Relaxed structures from a DFT study of an As vacancy near the interface of Al2O3 on cation-terminated In0.5Ga0.5As(001)

They can include metastable forms and reference structures, such as a clean host or a free molecule. Learned potentials proposed many of the starting structures, and made any amorphous part.

A periodic cell (Al116As95Ga56H4In56O196, charge -2, net moment 1 μB), relaxed in HSE06:
523
Lattice="11.849 11.7451 0 -11.849 11.7451 0 0.4268 0.5867 31.418" pbc="T T T"
In -5.324 17.357 -0.001
Ga -2.749 3.129 0.074
In -5.294 5.686 0.059
O 7.883 10.561 0.145
In -11.293 11.846 0.091
In 0.545 11.84 0.107
Ga 2.694 3.277 0.231
Ga 2.719 15.056 0.241
In -0.41 6.619 0.295
O -3.687 10.837 0.275
In -0.457 18.298 0.295
In 6.158 11.778 0.476
Ga 2.96 9.132 0.865
Ga 8.975 9.236 0.863
Ga -8.794 9.28 0.889
Ga -2.768 9.339 0.927
In -4.226 12.706 1.217
As 4.469 4.626 1.526
As 4.423 16.509 1.534
As -1.683 16.342 1.568
As -1.573 4.704 1.661
As 7.675 13.533 1.661
As 1.628 7.389 1.827
As -4.285 7.527 1.774
As -7.184 10.858 1.756
As 1.73 13.42 1.846
As -4.299 19.158 1.761
As 1.601 19.25 1.757
As 10.579 10.737 1.878
As -10.092 13.374 1.855
As 4.464 10.597 2.035
As -1.154 10.749 2.024
In -5.885 14.61 2.922
In 0.087 3.179 3.085
In 0.011 14.965 3.057
In 5.952 15.007 3.066
Ga 3.193 5.981 3.19
Ga -2.942 6.085 3.243
In -5.936 9.086 3.175
Ga 9.058 12.074 3.221
Ga -2.934 17.709 3.219
Ga 3.088 17.853 3.178
In 6.04 8.914 3.286
Ga -8.716 11.915 3.334
In 0.11 20.794 3.293
In 0.199 9.01 3.362
Ga -2.783 11.94 3.441
Ga 3.04 12.072 3.409
As 1.727 4.571 4.634
As 7.664 10.502 4.629
As -4.334 16.179 4.575
As 1.688 16.346 4.6
As -1.503 1.819 4.705
As -4.296 4.613 4.689
As -1.501 7.531 4.709
As 4.389 7.533 4.736
As -7.474 7.607 4.696
As -4.211 10.388 4.734
As -7.405 13.45 4.746
As 4.5 13.535 4.72
As -1.479 13.553 4.745
As -1.544 19.261 4.653
As -10.148 10.486 4.776
As 1.756 10.499 4.826
In 0.076 0.268 6.126
In -5.856 6.135 6.126
In 0.149 6.068 6.113
Ga 8.988 9.021 6.126
In -5.792 11.942 6.141
In 6.07 11.966 6.118
Ga 3.052 14.953 6.144
In -5.812 17.744 6.08
In 0.114 17.835 6.092
Ga -2.891 3.206 6.181
Ga 3.064 3.152 6.173
Ga -8.804 9.038 6.22
Ga -2.861 8.982 6.209
In 0.09 12.009 6.165
Ga -2.907 14.932 6.177
Ga 3.098 9.029 6.251
As 4.421 4.635 7.634
As -1.485 4.655 7.629
As -1.502 10.515 7.629
As 4.476 10.534 7.65
As 10.334 10.52 7.599
As -10.171 13.443 7.642
As 7.619 13.444 7.641
As 1.707 13.468 7.632
As -1.502 16.404 7.609
As 4.411 16.415 7.623
As -4.254 19.285 7.574
As 1.664 19.298 7.641
As -4.252 7.544 7.664
As 1.687 7.554 7.651
As -7.412 10.515 7.652
As -4.232 13.425 7.652
In 0.085 3.166 9.102
Ga -2.855 6.105 9.103
Ga 3.069 6.099 9.099
In -5.838 9.043 9.115
In 0.082 9.045 9.088
In 6.037 9.017 9.085
Ga -8.794 11.981 9.097
Ga -2.86 11.972 9.11
Ga 3.074 11.999 9.092
Ga 8.988 11.971 9.096
In -5.831 14.912 9.091
In 0.082 14.925 9.081
In 6.012 14.936 9.073
Ga -2.859 17.871 9.067
Ga 3.046 17.856 9.098
In 0.066 20.796 9.072
As 1.674 10.529 10.545
As -4.227 16.411 10.547
As -4.232 4.652 10.565
As 1.669 4.668 10.564
As -1.495 7.572 10.582
As 4.436 7.557 10.573
As -10.193 10.519 10.551
As -4.231 10.503 10.581
As 7.621 10.494 10.564
As -1.491 13.449 10.58
As 10.348 13.44 10.586
As -7.436 13.466 10.571
As 4.426 13.479 10.565
As 1.662 16.414 10.562
As -1.505 19.321 10.57
As 4.422 19.299 10.582
Ga 3.038 3.208 12.004
Ga -2.879 9.02 12.038
Ga 3.019 9.027 11.973
Ga 8.97 9.021 12.036
In -5.797 12.027 12.016
In 6.058 12.023 12.003
Ga 8.991 14.947 12.023
Ga -2.854 14.959 12.011
Ga 3.039 14.959 12
Ga 3.008 20.77 11.979
In 0.103 6.128 12.076
In 6.057 6.121 12.063
In 0.1 11.983 12.06
In 11.942 11.977 12.067
In 0.096 17.878 12.068
In 6.053 17.87 12.067
As -7.45 10.502 13.364
As 4.405 10.505 13.359
As 1.654 1.799 13.49
As -1.487 4.641 13.543
As 4.42 4.649 13.49
As -1.525 10.482 13.497
As 10.319 10.478 13.503
As -4.222 13.538 13.488
As 1.661 13.545 13.486
As 7.621 13.529 13.492
As -1.483 16.387 13.541
As 4.42 16.394 13.492
As -4.197 7.567 13.582
As 1.671 7.63 13.552
As -4.196 19.311 13.58
As 1.665 19.372 13.555
Ga -8.77 12.009 14.768
Ga 3.083 12.011 14.766
Ga 3.057 6.112 14.945
In -5.856 9.133 14.886
In 5.989 9.128 14.882
Ga -2.856 12.028 14.895
Ga 8.987 12.024 14.898
Ga 3.061 17.86 14.945
In -5.873 14.932 14.996
In 5.979 14.936 14.998
In 0.086 3.221 15.086
Ga -2.823 6.06 15.076
In -0.033 8.993 15.054
In 0.094 14.966 15.083
Ga -2.822 17.803 15.072
In -0.034 20.736 15.056
As -10.254 10.704 16.224
As 1.598 10.707 16.22
As -4.402 10.765 16.31
As 7.442 10.758 16.309
As -7.337 13.227 16.343
As 4.516 13.227 16.342
As 4.501 7.569 16.382
As 4.507 19.316 16.385
As 1.756 4.704 16.497
As -1.472 13.348 16.48
As 10.362 13.35 16.48
As -4.211 16.287 16.525
As 7.635 16.291 16.534
As 1.762 16.452 16.495
As -1.456 7.448 16.681
As -1.455 19.188 16.68
Ga 2.9 9.06 17.416
Ga 2.903 20.805 17.418
Ga -3.091 9.118 17.503
Ga 8.753 9.107 17.493
Ga -8.779 14.66 17.647
Ga 3.085 14.67 17.644
In -5.429 6.458 17.811
In -5.438 18.19 17.798
In 0.408 0.519 17.999
In 0.425 12.268 18.007
Ga -2.972 14.577 17.996
Ga 8.864 14.571 18.007
O 1.528 8.015 18.165
O 1.539 19.753 18.173
In 0.494 6.202 18.312
In 6.093 12.143 18.285
In -5.753 12.152 18.29
In 0.497 17.949 18.308
O -4.462 8.172 18.406
O 7.38 8.159 18.391
O 1.614 2.136 18.598
O 1.632 13.888 18.595
O 7.842 13.25 18.934
O -3.988 13.25 18.917
H -2.211 3.711 19.025
O -7.515 15.094 18.954
O 4.351 15.101 18.956
H -2.196 15.463 19.012
O -9.002 10.024 19.092
O 2.837 10.033 19.09
O -3.078 10.173 19.117
O 8.761 10.161 19.11
O 3.381 6.035 19.513
O 3.394 17.787 19.532
Al 1.369 9.006 19.594
O -7.492 12.467 19.597
O 4.365 12.463 19.606
Al 1.388 20.74 19.606
O -6.095 10.279 19.675
O 5.749 10.265 19.671
O 0.729 4.639 19.773
Al 4.582 4.85 19.804
Al -4.605 9.317 19.77
Al 7.236 9.299 19.754
O 0.74 16.391 19.768
Al 4.598 16.603 19.808
O -5.775 17.584 19.785
O 6.089 17.595 19.803
O -0.325 9.361 19.85
O -0.168 11.783 19.925
O 11.624 11.8 19.905
O -0.3 21.116 19.862
Al 1.162 2.971 20.087
Al 10.202 10.645 20.119
Al -1.636 10.662 20.127
Al -7.786 10.813 20.148
Al 4.063 10.805 20.147
Al 1.182 14.728 20.08
O -0.051 6.977 20.464
O -0.03 18.727 20.468
Al -7.439 14.009 20.589
Al 4.407 14.013 20.586
Al -3.8 13.244 20.739
O -0.38 2.525 20.827
Al 8.024 13.244 20.757
O -0.348 14.266 20.828
O 2.287 8.341 20.947
O -5.539 13.977 20.881
O 6.298 13.984 20.909
Al 3.114 6.83 20.994
Al 3.126 18.575 21.017
O 2.302 20.084 20.967
O 2.615 2.943 21.1
O 9.579 12.245 21.111
O -2.233 12.258 21.093
O 2.634 14.706 21.09
O -4.632 8.235 21.206
O 7.216 8.214 21.19
Al 0.466 5.535 21.254
Al -0.824 8.361 21.34
Al 0.482 17.282 21.253
Al -0.802 20.106 21.347
Al -5.621 6.734 21.374
Al 6.217 6.719 21.355
O -2.241 9.564 21.41
O -7.079 15.777 21.383
O 4.781 15.793 21.391
O -2.235 21.275 21.386
O -3.24 14.858 21.491
O 8.585 14.865 21.504
Al -0.383 12.599 21.607
Al 11.424 12.597 21.599
O 3.217 10.64 21.796
O -8.652 10.659 21.783
O -4.455 11.946 21.888
O 7.364 11.957 21.931
Al -5.106 15.441 21.907
Al 6.736 15.464 21.927
Al -1.54 3.31 21.952
O 2.135 5.686 21.98
O 4.571 6.938 21.971
Al -1.517 15.046 21.955
O 2.144 17.424 21.997
O 4.581 18.693 21.995
O -0.89 4.94 22.235
O -7.496 12.939 22.167
O 4.338 12.959 22.174
O -0.863 16.676 22.237
O -10.613 12.693 22.346
O -4.894 17.193 22.348
Al 3.062 4.101 22.444
O 1.287 12.696 22.373
Al 3.103 15.854 22.444
O 6.953 17.213 22.381
O -1.935 7.417 22.467
Al -3.329 8.582 22.515
O 0.362 9.054 22.525
Al 2.177 9.269 22.466
O -1.913 19.15 22.471
Al -3.321 20.301 22.483
O 0.377 20.81 22.536
Al 2.194 21.026 22.481
Al -5.815 12.826 22.612
Al 6.013 12.86 22.627
Al -2.819 11.504 22.787
Al 9.004 11.514 22.808
Al 2.903 12.127 22.816
Al -8.977 12.159 22.792
O -0.932 11.443 22.979
O 10.886 11.445 22.992
O -0.844 2.358 23.268
O -0.794 14.103 23.269
O -5.279 14.438 23.343
O 6.55 14.461 23.367
Al -1.573 6.059 23.497
Al -1.54 17.797 23.507
O 1.565 3.805 23.578
O 2.906 8.116 23.615
O 8.581 9.97 23.644
O 1.651 15.504 23.608
O 2.942 19.897 23.647
O 4.157 4.769 23.694
O -3.254 9.993 23.674
O 4.193 16.526 23.706
Al 1.023 2.1 23.761
Al 3.817 6.573 23.803
O -4.208 7.73 23.849
Al -0.021 10.232 23.812
Al 1.056 13.825 23.777
Al 3.851 18.342 23.834
O -4.206 19.439 23.826
Al -0.007 21.999 23.81
O -2.928 12.921 23.922
O 8.867 12.912 23.965
Al -4.554 17.742 24.038
Al -4.593 6.043 24.083
O 1.81 10.334 24.06
O 1.826 22.122 24.056
O -2.875 16.934 24.239
O -2.895 5.231 24.275
O -5.553 12.182 24.328
O -9.103 13.174 24.267
O 6.205 12.23 24.388
O 2.834 13.026 24.36
O -0.055 18.119 24.438
O -0.113 6.398 24.458
Al -4.439 13.509 24.565
Al 7.369 13.544 24.606
Al 1.168 5.148 24.72
O 5.307 6.838 24.7
Al 1.229 16.873 24.72
O 5.35 18.589 24.725
Al -1.514 13.457 24.938
Al 10.315 13.466 24.933
Al -3.66 9.001 25.128
Al 2.412 8.973 25.083
Al 8.218 8.952 25.08
Al 2.468 20.794 25.109
O 0.243 1.471 25.221
O 2.618 5.98 25.222
O -0.811 9.593 25.242
O 0.27 13.19 25.217
Al -6.797 16.395 25.226
Al 5.064 16.381 25.247
O -5.041 16.538 25.228
O 2.666 17.715 25.24
O -0.788 21.334 25.233
O 6.814 16.543 25.261
O -5.455 9.578 25.424
O 6.394 9.564 25.377
O -2.32 19.33 25.527
O -2.379 7.633 25.608
Al -0.46 7.804 25.733
Al -3.289 15.899 25.714
Al -0.391 19.543 25.7
O -1.597 3.401 25.818
Al -3.299 4.193 25.75
Al -5.842 11.269 25.834
Al -8.194 13.236 25.797
O -1.567 15.136 25.809
Al -6.39 8.179 25.921
Al 5.424 8.18 25.863
Al 6.136 11.24 25.865
Al 3.748 13.198 25.877
O -7.235 14.79 25.943
O -3.963 14.269 26.012
O 4.662 14.765 25.964
O -7.459 11.72 26.138
O 7.875 14.293 26.053
O 1.254 8.338 26.215
O 3.747 8.754 26.19
O 1.294 20.1 26.199
O 3.777 20.48 26.223
O 1.034 4.341 26.299
O -2.098 12.284 26.307
O 9.774 12.274 26.305
O 1.089 16.056 26.292
O 4.628 11.805 26.542
O 8.629 9.718 26.669
O -3.23 9.776 26.729
Al 10.321 10.529 26.699
Al -1.547 10.554 26.713
Al 0.752 1.071 26.823
Al 0.806 12.787 26.805
O 4.512 5.391 26.857
O 4.552 17.104 26.889
Al 2.617 5.127 26.996
Al 2.657 16.86 27.016
O -0.67 18.337 27.047
Al -2.433 18.424 27.035
Al -0.407 3.692 27.113
O -0.729 6.612 27.09
Al -2.502 6.736 27.119
O -5.234 7.476 27.098
O 6.575 7.5 27.067
O 0.28 11.186 27.056
O 2.451 13.216 27.111
O -9.447 13.258 27.09
Al -0.36 15.409 27.092
O 0.272 22.944 27.067
O -5.012 12.121 27.209
O 6.999 12.068 27.217
O -3.147 16.846 27.222
O -3.14 5.116 27.293
Al -3.426 13.061 27.422
Al 8.49 13.075 27.402
Al 2.63 8.102 27.581
Al 2.655 19.846 27.593
Al -7.016 15.436 27.708
Al 4.878 15.414 27.739
O -0.221 13.8 27.841
O -0.275 2.084 27.876
O 1.925 6.474 27.968
Al 7.658 8.865 28.016
O 1.952 18.211 27.965
Al 5.582 6.368 28.104
Al -4.165 8.98 28.116
Al 5.627 18.096 28.132
O 3.093 3.829 28.175
O -0.997 9.478 28.215
O 3.13 15.55 28.197
O -0.986 21.214 28.206
O 4.18 7.582 28.4
O 6.08 9.732 28.424
Al 5.466 12.104 28.363
O -5.647 16.42 28.445
Al 0.296 17.962 28.446
O -2.958 19.245 28.435
O 4.203 19.299 28.416
Al 0.267 6.239 28.463
O -2.979 7.582 28.535
O -5.76 9.704 28.484
O 4.95 13.836 28.461
O -6.932 13.874 28.451
O -3.265 14.484 28.509
O 8.697 14.463 28.53
O 6.25 16.383 28.492
Al 0.438 10.376 28.581
Al -6.266 12.219 28.621
Al 0.426 22.149 28.603
O -0.068 4.519 28.699
O 2.024 9.523 28.675
Al -8.742 13.689 28.717
Al 3.131 13.681 28.748
Al 7.985 16.012 28.746
Al -3.917 16.053 28.679
O -0.031 16.241 28.671
O 2.018 21.283 28.673
O -2.544 12.148 28.868
O 9.288 12.118 28.872
O -8.049 11.887 29.079
O 3.764 11.89 29.141
Al -1.069 13.026 29.224
Al 10.696 13.092 29.267
Al -6.618 8.554 29.449
Al 5.227 8.58 29.414
Al -1.827 20.229 29.447
Al -1.832 8.571 29.516
O 8.478 9.542 29.479
O -3.351 9.663 29.617
O 6.198 7.133 29.735
O -0.38 7.229 29.704
Al -8.745 10.476 29.75
O 0.046 11.69 29.732
O -0.376 18.939 29.677
O -0.014 23.481 29.739
O -5.649 7.099 29.776
Al 3.069 10.473 29.773
Al 8.121 11.188 29.801
O 6.556 12.035 29.848
O 1.742 2.114 29.879
O 1.788 13.845 29.91
Al 0.676 3.53 30.015
Al -3.706 11.34 29.983
O -5.204 12.148 29.963
Al 0.702 15.255 30.001
O -3.553 16.584 30.362
O -3.524 4.777 30.46
O -0.844 14.346 30.461
O -0.932 2.673 30.551
O -7.645 9.356 30.585
O 4.223 9.377 30.584
H -7.72 14.988 30.637
H 4.193 14.978 30.703
O 1.515 4.618 31.085
O 1.546 16.359 31.06
O -1.336 8.849 31.229
O -9.619 10.809 31.235
O -1.414 20.512 31.182
O 2.202 10.761 31.269
Ga -2.512 15.193 31.255
